Relaxed structures from a DFT study of interstitial C at the metastable form of the coincidence interface of Si-terminated NiSi2(111) with O-terminated α-quartz SiO2(0001)

They can include metastable forms and reference structures, such as a clean host or a free molecule. Learned potentials proposed many of the starting structures, and made any amorphous part.

A slab (Ni37O48Si94, net moment 3.8 μB), relaxed in r2SCAN with the first 33 atoms held:
179
Lattice="9.52 3.2978 0 -7.616 6.5957 0 0 0 39.92" pbc="T T F"
Si -4.725 6.438 15.118
Si 0.007 7.894 15.111
Si -1.216 3.281 15.294
Si 3.422 4.505 15.457
O 3.299 1.285 15.722
O 0.062 6.481 15.89
O -1.65 4.631 16.091
O -0.281 2.346 16.247
O 0.057 9.114 16.187
O -5.008 5.403 16.331
O 2.869 5.795 16.277
O 3.897 3.492 16.68
Si -0.904 5.771 17.042
Si 3.814 1.872 17.183
Si 0.181 2.374 17.831
Si 2.185 5.782 17.799
Si 0.182 8.958 17.827
Si -5.48 5.61 17.904
Si 5.989 5.664 18.043
Ni -1.783 7.681 18.413
Ni 2.107 1.283 18.648
Ni 0.314 4.602 18.624
Ni 4.049 4.513 18.654
Ni 2.094 7.889 18.708
Ni -3.618 4.494 18.822
Ni 7.812 4.509 18.758
Si 5.904 3.304 19.25
Si 0.221 0.179 19.264
Si 2.149 3.438 19.348
Si -1.619 3.474 19.327
Si -3.626 6.698 19.329
Si 3.986 6.716 19.282
Si 0.19 6.78 19.31
O 2.369 9.022 6.498
O -2.163 7.373 6.633
O 0.917 4.117 6.866
O 5.605 5.745 6.883
O 2.715 2.305 7.58
O 7.405 3.975 7.664
O -0.724 0.844 8.046
Si 1.933 9.234 8.04
O 4.07 2.454 8.068
Si 1.758 3.571 8.132
Si -2.756 7.573 8.122
Si 6.478 5.285 8.163
O -3.75 6.402 8.602
O 0.891 8.162 8.632
O -2.023 3.089 8.764
O 2.731 4.644 8.853
O -6.35 6.036 9.072
O 0.668 3 9.192
O 5.405 4.817 9.289
O -1.66 7.822 9.287
Si -4.89 6.227 9.723
Si -0.813 3.176 9.827
Si -0.181 8.154 9.83
Si 3.929 4.664 9.935
O -0.833 4.638 10.507
O 7.407 2.966 10.629
O -4.494 4.936 10.627
O 2.663 0.95 10.654
O 3.83 3.347 10.869
O 3.706 5.944 10.897
O 0.283 7.015 10.875
O -1.08 2.08 10.985
Si 3.14 2.119 11.643
Si -0.283 5.693 11.582
Si 7.877 4.06 11.707
Si 4.319 7.213 11.66
O 3.107 8 12.365
O 1.822 2.609 12.458
O 0.937 5.095 12.479
O -1.553 6.092 12.497
O 4.264 1.533 12.647
O 9.084 3.493 12.611
O 6.618 4.405 12.68
O 5.373 6.717 12.799
Si 1.166 3.765 13.372
Si -2.433 7.06 13.414
Si 2.334 8.977 13.363
Si 5.897 5.459 13.666
O -0.311 3.441 13.963
O -3.429 6.055 14.233
O 1.319 8.035 14.207
O -6.096 6.474 14.271
O -1.41 7.941 14.333
O 4.644 4.796 14.465
O 2.167 3.958 14.629
O -2.599 2.598 14.845
Si -1.71 7.781 20.761
Si 2.134 1.241 20.898
Si 0.261 4.535 20.888
Si 4.041 4.47 20.884
Si 2.124 7.828 20.937
Si -3.535 4.547 21.003
Si 7.848 4.529 20.964
Ni 0.23 0.136 21.737
Ni 5.946 3.373 21.674
Ni -3.587 6.74 21.742
Ni 0.204 6.736 21.718
Ni 4.051 6.689 21.678
Ni -1.632 3.428 21.752
Ni 2.147 3.429 21.759
Si -5.483 5.611 22.436
Si 2.12 5.634 22.431
Si 5.96 5.594 22.419
Si 0.255 2.324 22.472
Si 4.042 2.321 22.46
Si -1.675 5.639 22.463
Si 0.231 8.919 22.453
Si 0.232 0.13 24.046
Si -1.655 3.43 24.042
Si 2.147 3.426 24.044
Si 5.942 3.405 23.992
Si -3.576 6.729 24.031
Si 0.215 6.734 24.023
Si 4.04 6.711 24.003
Ni 0.252 2.328 24.816
Ni 4.049 2.32 24.806
Ni -5.473 5.608 24.787
Ni -1.683 5.635 24.805
Ni 2.12 5.638 24.779
Ni 5.949 5.605 24.751
Ni 0.223 8.927 24.808
Si 4.033 4.523 25.519
Si 2.152 1.215 25.574
Si -3.568 4.503 25.562
Si 0.219 4.534 25.563
Si 7.856 4.533 25.563
Si -1.676 7.825 25.597
Si 2.133 7.829 25.558
Si 0.253 2.337 27.142
Si 4.049 2.304 27.144
Si -5.45 5.608 27.139
Si 2.116 5.635 27.121
Si 5.947 5.596 27.098
Si -1.691 5.651 27.139
Si 0.23 8.933 27.149
Ni 4.016 4.5 27.801
Ni 2.161 1.209 27.888
Ni -3.548 4.481 27.877
Ni 7.872 4.546 27.871
Ni 0.196 4.555 27.865
Ni -1.677 7.839 27.931
Ni 2.143 7.836 27.857
Si 4.04 6.689 28.631
Si 0.262 0.134 28.685
Si 2.099 3.427 28.654
Si 5.951 3.457 28.689
Si -3.559 6.68 28.727
Si 0.23 6.769 28.688
Si -1.662 3.421 28.756
Si 4.024 4.383 30.137
Si 7.934 4.515 30.225
Si 0.17 4.662 30.221
Si 2.167 7.842 30.228
Si 2.288 1.242 30.304
Si -3.539 4.386 30.299
Si -1.773 7.925 30.424
Ni 4.031 6.625 30.842
Ni 1.966 3.53 30.893
Ni 6.034 3.586 30.941
Ni -7.255 6.711 30.94
Ni 0.223 6.872 30.948
Ni -3.554 6.506 30.98
Ni -1.573 3.377 31.104
Ni 4 2.338 31.319
Si 0.322 2.217 31.849
Si -5.445 5.509 31.827
Si -1.608 5.696 31.823
Si 0.232 9.038 31.79
Si 1.956 5.813 31.938
Si 5.872 5.62 32.052
Ni 3.76 4.597 32.368
Si 1.861 3.573 33.297
Si -0.525 4.247 33.341
Si 3.978 6.807 33.272
Si -0.202 0.236 33.369
Si -1.683 2.264 33.397

A slab (CNi37O48Si94, net moment 3.8 μB), relaxed in r2SCAN with the first 33 atoms held:
180
Lattice="9.52 3.2978 0 -7.616 6.5957 0 0 0 39.92" pbc="T T F"
Si -4.725 6.438 15.118
Si 0.007 7.894 15.111
Si -1.216 3.281 15.294
Si 3.422 4.505 15.457
O 3.299 1.285 15.722
O 0.062 6.481 15.89
O -1.65 4.631 16.091
O -0.281 2.346 16.247
O 0.057 9.114 16.187
O -5.008 5.403 16.331
O 2.869 5.795 16.277
O 3.897 3.492 16.68
Si -0.904 5.771 17.042
Si 3.814 1.872 17.183
Si 0.181 2.374 17.831
Si 2.185 5.782 17.799
Si 0.182 8.958 17.827
Si -5.48 5.61 17.904
Si 5.989 5.664 18.043
Ni -1.783 7.681 18.413
Ni 2.107 1.283 18.648
Ni 0.314 4.602 18.624
Ni 4.049 4.513 18.654
Ni 2.094 7.889 18.708
Ni -3.618 4.494 18.822
Ni 7.812 4.509 18.758
Si 5.904 3.304 19.25
Si 0.221 0.179 19.264
Si 2.149 3.438 19.348
Si -1.619 3.474 19.327
Si -3.626 6.698 19.329
Si 3.986 6.716 19.282
Si 0.19 6.78 19.31
O 2.367 9.021 6.499
O -2.16 7.375 6.635
O 0.921 4.12 6.866
O 5.606 5.746 6.885
O 2.719 2.309 7.579
O 7.406 3.976 7.666
O -0.723 0.843 8.048
Si 1.934 9.234 8.041
O 4.072 2.456 8.07
Si 1.76 3.573 8.132
Si -2.753 7.576 8.123
Si 6.479 5.286 8.165
O -3.747 6.404 8.602
O 0.892 8.162 8.635
O -2.021 3.09 8.765
O 2.733 4.646 8.854
O -6.348 6.036 9.071
O 0.67 3.001 9.19
O 5.406 4.819 9.291
O -1.659 7.824 9.29
Si -4.889 6.229 9.723
Si -0.81 3.177 9.827
Si -0.18 8.156 9.833
Si 3.929 4.667 9.938
O -0.829 4.641 10.505
O 7.41 2.969 10.63
O -4.492 4.938 10.628
O 2.664 0.953 10.652
O 3.83 3.35 10.872
O 3.706 5.947 10.898
O 0.283 7.018 10.88
O -1.076 2.083 10.987
Si 3.141 2.12 11.643
Si -0.282 5.693 11.583
Si 7.877 4.064 11.709
Si 4.317 7.217 11.661
O 3.103 8.006 12.36
O 1.822 2.609 12.459
O 0.938 5.094 12.479
O -1.553 6.089 12.498
O 4.265 1.532 12.645
O 9.08 3.497 12.617
O 6.615 4.412 12.676
O 5.368 6.722 12.803
Si 1.166 3.765 13.372
Si -2.432 7.059 13.414
Si 2.333 8.979 13.363
Si 5.895 5.463 13.666
O -0.311 3.441 13.963
O -3.429 6.055 14.233
O 1.32 8.034 14.207
O -6.096 6.474 14.271
O -1.409 7.941 14.332
O 4.643 4.796 14.465
O 2.167 3.958 14.629
O -2.6 2.599 14.845
Si -1.713 7.782 20.762
Si 2.131 1.246 20.896
Si 0.26 4.536 20.887
Si 4.041 4.471 20.884
Si 2.122 7.827 20.936
Si 7.844 4.53 20.963
Si -3.536 4.555 21.003
Ni 0.227 0.137 21.729
Ni -1.636 3.431 21.75
Ni 5.944 3.374 21.683
Ni -3.591 6.75 21.748
Ni 0.199 6.736 21.72
Ni 4.053 6.692 21.675
Ni 2.147 3.433 21.763
Si -5.487 5.615 22.436
Si 2.12 5.64 22.428
Si 5.959 5.596 22.423
Si 0.251 2.325 22.464
Si 4.039 2.327 22.477
Si -1.681 5.641 22.464
Si 0.231 8.921 22.456
Si 0.228 0.13 24.036
Si -1.662 3.432 24.038
Si 2.146 3.432 24.047
Si 5.942 3.402 24.002
Si -3.585 6.741 24.037
Si 0.207 6.732 24.023
Si 4.043 6.714 23.999
Ni 0.245 2.329 24.801
Ni 4.043 2.333 24.837
Ni -5.48 5.612 24.785
Ni -1.7 5.637 24.807
Ni 5.951 5.603 24.759
Ni 2.122 5.651 24.772
Ni 0.23 8.923 24.811
Si 0.22 4.538 25.53
Si 4.028 4.542 25.538
Si 2.138 1.216 25.571
Si -3.583 4.5 25.569
Si 7.858 4.529 25.568
Si -1.673 7.828 25.6
Si 2.137 7.832 25.581
Si 0.24 2.328 27.129
Si -5.471 5.606 27.138
Si -1.708 5.644 27.135
Si 2.12 5.641 27.113
Si 5.941 5.591 27.111
Si 4.041 2.314 27.17
Si 0.242 8.923 27.153
Ni 4.005 4.524 27.83
Ni 0.193 4.555 27.808
Ni 2.131 1.208 27.884
Ni -3.584 4.469 27.889
Ni 7.877 4.527 27.877
Ni -1.666 7.838 27.933
Ni 2.152 7.825 27.893
Si 2.095 3.441 28.622
Si 0.248 0.11 28.734
Si -1.67 3.402 28.722
Si 5.93 3.467 28.673
Si -3.571 6.678 28.655
Si 0.241 6.75 28.697
Si 4.013 6.673 28.755
Si 0.17 4.615 30.128
Si 4.033 4.403 30.218
Si 2.225 1.244 30.287
Si -3.562 4.381 30.282
Si 7.924 4.485 30.259
Si 2.151 7.773 30.292
Si -1.758 7.854 30.404
Ni 1.947 3.499 30.843
Ni 6.035 3.463 30.876
Ni -3.595 6.537 30.873
Ni -1.547 3.368 31.031
Ni 4.046 6.583 31.021
Ni -7.273 6.661 31.009
Ni 0.21 6.77 30.963
Ni 3.987 2.308 31.334
Si -1.728 5.673 31.72
Si -5.4 5.574 31.787
Si 0.21 8.955 31.772
Si 0.313 2.176 31.86
Si 1.246 5.19 32.364
Ni 3.484 4.54 32.459
Si 5.224 5.859 32.928
C 4.225 7.438 32.911
Si 2.496 2.582 32.989
Si -1.939 2.229 33.097
Si -0.853 4.275 33.317
Si 9.078 3.56 33.418
Si 2.895 6.386 33.667

A slab (Ni37O48Si94, net moment 3.8 μB), relaxed in r2SCAN with the first 33 atoms held:
179
Lattice="9.52 3.2978 0 -7.616 6.5957 0 0 0 39.92" pbc="T T F"
Si -4.725 6.438 15.118
Si 0.007 7.894 15.111
Si -1.216 3.281 15.294
Si 3.422 4.505 15.457
O 3.299 1.285 15.722
O 0.062 6.481 15.89
O -1.65 4.631 16.091
O -0.281 2.346 16.247
O 0.057 9.114 16.187
O -5.008 5.403 16.331
O 2.869 5.795 16.277
O 3.897 3.492 16.68
Si -0.904 5.771 17.042
Si 3.814 1.872 17.183
Si 0.181 2.374 17.831
Si 2.185 5.782 17.799
Si 0.182 8.958 17.827
Si -5.48 5.61 17.904
Si 5.989 5.664 18.043
Ni -1.783 7.681 18.413
Ni 2.107 1.283 18.648
Ni 0.314 4.602 18.624
Ni 4.049 4.513 18.654
Ni 2.094 7.889 18.708
Ni -3.618 4.494 18.822
Ni 7.812 4.509 18.758
Si 5.904 3.304 19.25
Si 0.221 0.179 19.264
Si 2.149 3.438 19.348
Si -1.619 3.474 19.327
Si -3.626 6.698 19.329
Si 3.986 6.716 19.282
Si 0.19 6.78 19.31
O 2.369 9.023 6.499
O -2.161 7.374 6.634
O 0.918 4.12 6.867
O 5.605 5.747 6.885
O 2.717 2.308 7.579
O 7.406 3.976 7.664
O -0.723 0.844 8.047
Si 1.934 9.235 8.041
O 4.071 2.455 8.07
Si 1.759 3.573 8.132
Si -2.755 7.575 8.123
Si 6.478 5.286 8.164
O -3.749 6.403 8.602
O 0.891 8.163 8.633
O -2.022 3.09 8.764
O 2.732 4.646 8.853
O -6.349 6.036 9.072
O 0.669 3.001 9.191
O 5.406 4.818 9.29
O -1.66 7.823 9.289
Si -4.889 6.228 9.723
Si -0.811 3.176 9.827
Si -0.18 8.155 9.831
Si 3.929 4.666 9.936
O -0.831 4.639 10.507
O 7.409 2.967 10.629
O -4.493 4.938 10.628
O 2.664 0.953 10.653
O 3.831 3.349 10.871
O 3.707 5.947 10.897
O 0.283 7.016 10.877
O -1.078 2.081 10.985
Si 3.141 2.12 11.643
Si -0.283 5.693 11.583
Si 7.877 4.062 11.708
Si 4.318 7.216 11.66
O 3.105 8.003 12.363
O 1.822 2.61 12.458
O 0.937 5.095 12.479
O -1.554 6.091 12.497
O 4.264 1.533 12.646
O 9.082 3.495 12.614
O 6.616 4.409 12.678
O 5.37 6.72 12.801
Si 1.166 3.765 13.372
Si -2.433 7.06 13.414
Si 2.333 8.978 13.363
Si 5.896 5.461 13.666
O -0.311 3.441 13.963
O -3.429 6.056 14.233
O 1.32 8.035 14.207
O -6.096 6.474 14.271
O -1.409 7.941 14.333
O 4.644 4.796 14.465
O 2.167 3.958 14.629
O -2.599 2.599 14.845
Si -1.714 7.782 20.762
Si 2.129 1.244 20.897
Si 0.259 4.536 20.887
Si 4.037 4.471 20.884
Si 2.121 7.83 20.936
Si 7.845 4.53 20.964
Si -3.54 4.551 21.003
Ni 0.227 0.137 21.74
Ni 5.942 3.377 21.676
Ni -3.594 6.745 21.744
Ni 0.2 6.738 21.719
Ni 4.048 6.69 21.678
Ni -1.636 3.43 21.75
Ni 2.143 3.431 21.763
Si -5.488 5.612 22.439
Si 2.116 5.636 22.432
Si 5.957 5.597 22.421
Si 0.249 2.326 22.471
Si 4.039 2.325 22.465
Si -1.681 5.642 22.46
Si 0.226 8.922 22.456
Si 0.227 0.13 24.047
Si -1.661 3.434 24.039
Si 2.143 3.428 24.048
Si 5.938 3.409 23.994
Si -3.585 6.733 24.032
Si 0.211 6.737 24.023
Si 4.035 6.713 24.003
Ni 0.243 2.33 24.815
Ni 4.047 2.324 24.816
Ni -5.479 5.605 24.793
Ni -1.691 5.641 24.798
Ni 2.116 5.642 24.782
Ni 5.947 5.611 24.756
Ni 0.216 8.929 24.811
Si 4.03 4.529 25.519
Si 2.144 1.215 25.567
Si -3.571 4.507 25.567
Si 0.212 4.538 25.551
Si 7.85 4.534 25.569
Si -1.679 7.826 25.604
Si 2.124 7.832 25.566
Si 0.245 2.332 27.141
Si -5.459 5.604 27.146
Si 2.115 5.639 27.123
Si 5.941 5.602 27.104
Si -1.692 5.652 27.132
Si 4.046 2.305 27.151
Si 0.226 8.929 27.153
Ni 4.018 4.505 27.8
Ni 0.19 4.557 27.845
Ni 2.148 1.207 27.874
Ni -3.544 4.487 27.887
Ni 7.864 4.541 27.881
Ni -1.677 7.828 27.94
Ni 2.133 7.836 27.868
Si 2.099 3.434 28.616
Si 4.026 6.694 28.643
Si 0.256 0.122 28.709
Si 5.935 3.448 28.674
Si -3.577 6.689 28.717
Si 0.236 6.763 28.71
Si -1.657 3.416 28.752
Si 4.027 4.436 30.166
Si 7.933 4.512 30.234
Si 0.171 4.645 30.189
Si 2.247 1.263 30.291
Si -3.526 4.426 30.294
Si 2.156 7.812 30.287
Si -1.758 7.892 30.425
Ni 1.955 3.516 30.835
Ni 4.087 6.663 30.849
Ni 6.033 3.545 30.91
Ni 0.347 0.127 30.966
Ni -3.621 6.549 30.97
Ni 0.213 6.819 30.977
Ni -1.558 3.386 31.094
Ni 3.998 2.364 31.352
Si -5.487 5.484 31.844
Si -1.723 5.712 31.799
Si 0.234 9 31.783
Si 0.345 2.219 31.913
Si 5.902 5.598 31.953
Si 1.518 5.411 32.263
Ni 3.607 4.705 32.382
Si 2.56 2.786 33.023
Si -0.597 4.337 33.273
Si 4.113 6.763 33.265
Si -1.672 2.289 33.394
Si 9.281 3.492 33.384

A slab (CNi37O48Si94, net moment 3.8 μB), relaxed in r2SCAN with the first 33 atoms held:
180
Lattice="9.52 3.2978 0 -7.616 6.5957 0 0 0 39.92" pbc="T T F"
Si -4.725 6.438 15.118
Si 0.007 7.894 15.111
Si -1.216 3.281 15.294
Si 3.422 4.505 15.457
O 3.299 1.285 15.722
O 0.062 6.481 15.89
O -1.65 4.631 16.091
O -0.281 2.346 16.247
O 0.057 9.114 16.187
O -5.008 5.403 16.331
O 2.869 5.795 16.277
O 3.897 3.492 16.68
Si -0.904 5.771 17.042
Si 3.814 1.872 17.183
Si 0.181 2.374 17.831
Si 2.185 5.782 17.799
Si 0.182 8.958 17.827
Si -5.48 5.61 17.904
Si 5.989 5.664 18.043
Ni -1.783 7.681 18.413
Ni 2.107 1.283 18.648
Ni 0.314 4.602 18.624
Ni 4.049 4.513 18.654
Ni 2.094 7.889 18.708
Ni -3.618 4.494 18.822
Ni 7.812 4.509 18.758
Si 5.904 3.304 19.25
Si 0.221 0.179 19.264
Si 2.149 3.438 19.348
Si -1.619 3.474 19.327
Si -3.626 6.698 19.329
Si 3.986 6.716 19.282
Si 0.19 6.78 19.31
O 2.367 9.024 6.498
O -2.159 7.376 6.634
O 0.921 4.121 6.865
O 5.605 5.747 6.886
O 2.719 2.309 7.579
O 7.406 3.977 7.665
O -0.723 0.845 8.048
Si 1.934 9.236 8.041
O 4.073 2.457 8.07
Si 1.761 3.575 8.132
Si -2.753 7.576 8.123
Si 6.479 5.287 8.164
O -3.747 6.404 8.602
O 0.893 8.164 8.635
O -2.021 3.091 8.764
O 2.734 4.647 8.854
O -6.347 6.039 9.07
O 0.67 3.003 9.19
O 5.407 4.82 9.292
O -1.658 7.825 9.289
Si -4.888 6.229 9.723
Si -0.81 3.177 9.826
Si -0.179 8.156 9.832
Si 3.93 4.668 9.938
O -0.83 4.639 10.507
O 7.41 2.967 10.631
O -4.493 4.938 10.627
O 2.665 0.953 10.653
O 3.831 3.35 10.871
O 3.707 5.947 10.899
O 0.284 7.017 10.878
O -1.075 2.081 10.984
Si 3.141 2.121 11.643
Si -0.283 5.694 11.583
Si 7.876 4.065 11.708
Si 4.316 7.219 11.66
O 3.101 8.009 12.357
O 1.822 2.61 12.458
O 0.937 5.096 12.481
O -1.554 6.092 12.497
O 4.264 1.534 12.647
O 9.076 3.499 12.621
O 6.612 4.416 12.674
O 5.364 6.725 12.806
Si 1.166 3.766 13.372
Si -2.433 7.061 13.414
Si 2.332 8.98 13.363
Si 5.894 5.465 13.666
O -0.311 3.441 13.964
O -3.429 6.056 14.234
O 1.32 8.034 14.208
O -6.095 6.473 14.27
O -1.409 7.942 14.332
O 4.643 4.797 14.466
O 2.167 3.958 14.629
O -2.6 2.6 14.844
Si -1.714 7.781 20.761
Si 2.133 1.24 20.898
Si 0.258 4.534 20.886
Si 4.04 4.473 20.884
Si 2.123 7.828 20.936
Si -3.535 4.546 21.003
Si 7.845 4.528 20.964
Ni 0.228 0.135 21.737
Ni 5.941 3.374 21.674
Ni -3.588 6.737 21.743
Ni 0.2 6.734 21.71
Ni 4.049 6.694 21.683
Ni -1.633 3.425 21.756
Ni 2.146 3.43 21.755
Si -5.485 5.616 22.444
Si 2.116 5.635 22.426
Si 5.957 5.593 22.422
Si 0.226 8.917 22.446
Si 0.256 2.323 22.471
Si 4.038 2.319 22.462
Si -1.676 5.637 22.462
Si 0.227 0.129 24.045
Si -1.658 3.425 24.045
Si 2.145 3.425 24.04
Si 5.934 3.405 23.992
Si -3.576 6.727 24.033
Si 0.211 6.731 24.014
Si 4.034 6.72 24.008
Ni 0.255 2.324 24.815
Ni 4.042 2.316 24.807
Ni -5.479 5.623 24.803
Ni -1.679 5.63 24.806
Ni 2.113 5.641 24.77
Ni 5.938 5.606 24.757
Ni 0.212 8.922 24.797
Si 4.018 4.52 25.519
Si 7.853 4.53 25.544
Si 2.125 7.831 25.549
Si 2.147 1.225 25.608
Si -3.573 4.508 25.556
Si 0.221 4.529 25.561
Si -1.685 7.82 25.592
Si 0.256 2.331 27.145
Si 4.042 2.303 27.145
Si -1.689 5.648 27.137
Si 2.104 5.638 27.111
Si 5.932 5.6 27.095
Si 0.222 8.93 27.132
Si -5.453 5.629 27.154
Ni 3.986 4.501 27.803
Ni 7.866 4.54 27.842
Ni 2.138 7.843 27.845
Ni 2.159 1.232 27.949
Ni -3.551 4.49 27.872
Ni 0.201 4.541 27.869
Ni -1.682 7.828 27.928
Si 5.932 3.455 28.622
Si 4.035 6.694 28.603
Si 0.256 0.133 28.687
Si -1.667 3.409 28.722
Si -3.563 6.681 28.75
Si 0.231 6.758 28.668
Si 2.084 3.437 28.753
Si 4.006 4.393 30.124
Si 7.895 4.485 30.178
Si 0.149 4.656 30.205
Si 2.166 7.84 30.204
Si -3.531 4.432 30.27
Si 2.282 1.275 30.396
Si -1.788 7.897 30.429
Ni 5.997 3.538 30.848
Ni 4.067 6.658 30.806
Ni 0.216 6.843 30.925
Ni 1.944 3.667 31.039
Ni -3.541 6.524 31.022
Ni -7.266 6.7 30.959
Ni -1.601 3.349 31.069
Ni 3.972 2.351 31.46
Si -5.451 5.486 31.828
Si 5.928 5.63 31.846
Si -1.586 5.67 31.813
Si 0.178 8.995 31.758
Si 0.184 2.116 31.864
Si 2.062 5.919 31.878
Ni 3.969 4.697 32.337
C 1.067 3.351 32.927
Si 2.823 3.013 33.273
Si -0.627 4.101 33.292
Si 3.779 6.84 33.302
Si -1.849 2.153 33.386
Si 9.151 3.421 33.39

A slab (CNi37O48Si94, net moment 3.7 μB), relaxed in r2SCAN with the first 33 atoms held:
180
Lattice="9.52 3.2978 0 -7.616 6.5957 0 0 0 39.92" pbc="T T F"
Si -4.725 6.438 15.118
Si 0.007 7.894 15.111
Si -1.216 3.281 15.294
Si 3.422 4.505 15.457
O 3.299 1.285 15.722
O 0.062 6.481 15.89
O -1.65 4.631 16.091
O -0.281 2.346 16.247
O 0.057 9.114 16.187
O -5.008 5.403 16.331
O 2.869 5.795 16.277
O 3.897 3.492 16.68
Si -0.904 5.771 17.042
Si 3.814 1.872 17.183
Si 0.181 2.374 17.831
Si 2.185 5.782 17.799
Si 0.182 8.958 17.827
Si -5.48 5.61 17.904
Si 5.989 5.664 18.043
Ni -1.783 7.681 18.413
Ni 2.107 1.283 18.648
Ni 0.314 4.602 18.624
Ni 4.049 4.513 18.654
Ni 2.094 7.889 18.708
Ni -3.618 4.494 18.822
Ni 7.812 4.509 18.758
Si 5.904 3.304 19.25
Si 0.221 0.179 19.264
Si 2.149 3.438 19.348
Si -1.619 3.474 19.327
Si -3.626 6.698 19.329
Si 3.986 6.716 19.282
Si 0.19 6.78 19.31
O 2.367 9.022 6.498
O -2.162 7.374 6.634
O 0.919 4.121 6.867
O 5.603 5.744 6.884
O 2.717 2.308 7.579
O 7.404 3.975 7.665
O -0.725 0.843 8.048
Si 1.933 9.234 8.041
O 4.071 2.455 8.07
Si 1.759 3.573 8.132
Si -2.755 7.575 8.122
Si 6.477 5.285 8.163
O -3.75 6.404 8.602
O 0.891 8.162 8.634
O -2.022 3.089 8.763
O 2.732 4.646 8.854
O -6.35 6.037 9.072
O 0.669 3.001 9.191
O 5.405 4.818 9.29
O -1.66 7.822 9.288
Si -4.891 6.228 9.723
Si -0.812 3.175 9.826
Si -0.181 8.154 9.831
Si 3.929 4.666 9.937
O -0.832 4.637 10.507
O 7.408 2.965 10.63
O -4.494 4.937 10.627
O 2.663 0.952 10.654
O 3.83 3.348 10.87
O 3.706 5.946 10.898
O 0.283 7.015 10.877
O -1.078 2.08 10.984
Si 3.14 2.12 11.643
Si -0.284 5.692 11.582
Si 7.876 4.061 11.708
Si 4.317 7.216 11.66
O 3.104 8.004 12.362
O 1.821 2.61 12.458
O 0.936 5.095 12.479
O -1.554 6.091 12.497
O 4.263 1.533 12.647
O 9.08 3.495 12.615
O 6.615 4.41 12.677
O 5.369 6.721 12.802
Si 1.165 3.765 13.372
Si -2.433 7.06 13.414
Si 2.333 8.978 13.363
Si 5.896 5.462 13.666
O -0.311 3.441 13.963
O -3.429 6.056 14.234
O 1.32 8.034 14.207
O -6.095 6.474 14.271
O -1.409 7.941 14.333
O 4.644 4.796 14.465
O 2.167 3.958 14.629
O -2.599 2.599 14.845
Si -1.714 7.78 20.761
Si 2.133 1.24 20.899
Si 0.259 4.533 20.887
Si 4.041 4.472 20.883
Si 2.123 7.826 20.937
Si -3.535 4.546 21.002
Si 7.846 4.527 20.963
Ni 0.227 0.134 21.737
Ni 5.943 3.373 21.673
Ni -3.588 6.737 21.742
Ni 0.199 6.733 21.712
Ni 4.051 6.691 21.68
Ni -1.633 3.425 21.754
Ni 2.147 3.429 21.758
Si -5.486 5.613 22.441
Si 2.117 5.636 22.425
Si 5.958 5.593 22.42
Si 0.227 8.916 22.449
Si 0.255 2.322 22.47
Si 4.04 2.318 22.461
Si -1.677 5.636 22.462
Si 0.225 0.127 24.045
Si -1.657 3.425 24.042
Si 2.147 3.425 24.042
Si 5.936 3.405 23.991
Si -3.579 6.725 24.032
Si 0.209 6.731 24.017
Si 4.037 6.718 24.004
Ni 0.255 2.325 24.811
Ni 4.046 2.314 24.806
Ni -5.482 5.617 24.797
Ni -1.685 5.629 24.805
Ni 2.117 5.645 24.769
Ni 5.943 5.606 24.754
Ni 0.212 8.92 24.803
Si 4.023 4.522 25.511
Si 7.854 4.529 25.549
Si 2.148 1.218 25.594
Si -3.578 4.506 25.557
Si 0.222 4.532 25.551
Si -1.682 7.816 25.599
Si 2.126 7.832 25.56
Si 0.255 2.328 27.139
Si 4.051 2.295 27.143
Si -5.46 5.622 27.149
Si -1.696 5.645 27.138
Si 2.109 5.647 27.11
Si 5.934 5.597 27.094
Si 0.221 8.926 27.142
Ni 3.995 4.497 27.791
Ni 2.162 1.223 27.926
Ni -3.565 4.484 27.873
Ni 7.869 4.539 27.852
Ni 0.202 4.551 27.851
Ni -1.681 7.817 27.945
Ni 2.136 7.848 27.863
Si 5.938 3.45 28.626
Si 4.02 6.686 28.631
Si 0.264 0.136 28.704
Si -1.672 3.418 28.702
Si 2.092 3.429 28.687
Si -3.571 6.678 28.746
Si 0.24 6.766 28.698
Si 4.03 4.392 30.103
Si 7.902 4.5 30.193
Si 0.155 4.659 30.166
Si -3.559 4.431 30.266
Si 2.161 7.846 30.258
Si 2.285 1.276 30.372
Si -1.783 7.883 30.451
Ni 4.053 6.653 30.84
Ni 6.015 3.512 30.854
Ni 1.956 3.607 30.939
Ni 0.357 0.164 30.968
Ni -1.605 3.39 31.046
Ni -3.57 6.518 31.016
Ni 0.244 6.818 30.976
Ni 3.966 2.341 31.483
Si 0.236 2.266 31.828
Si -5.484 5.466 31.838
Si 5.973 5.613 31.804
Si -1.612 5.695 31.79
Si 0.235 9.021 31.78
Si 1.839 5.603 32.187
Ni 4.024 4.681 32.298
C 1.122 3.74 32.881
Si 2.825 3.076 33.289
Si -0.7 4.162 33.29
Si 3.668 6.747 33.288
Si -0.252 0.237 33.38
Si -1.801 2.157 33.373
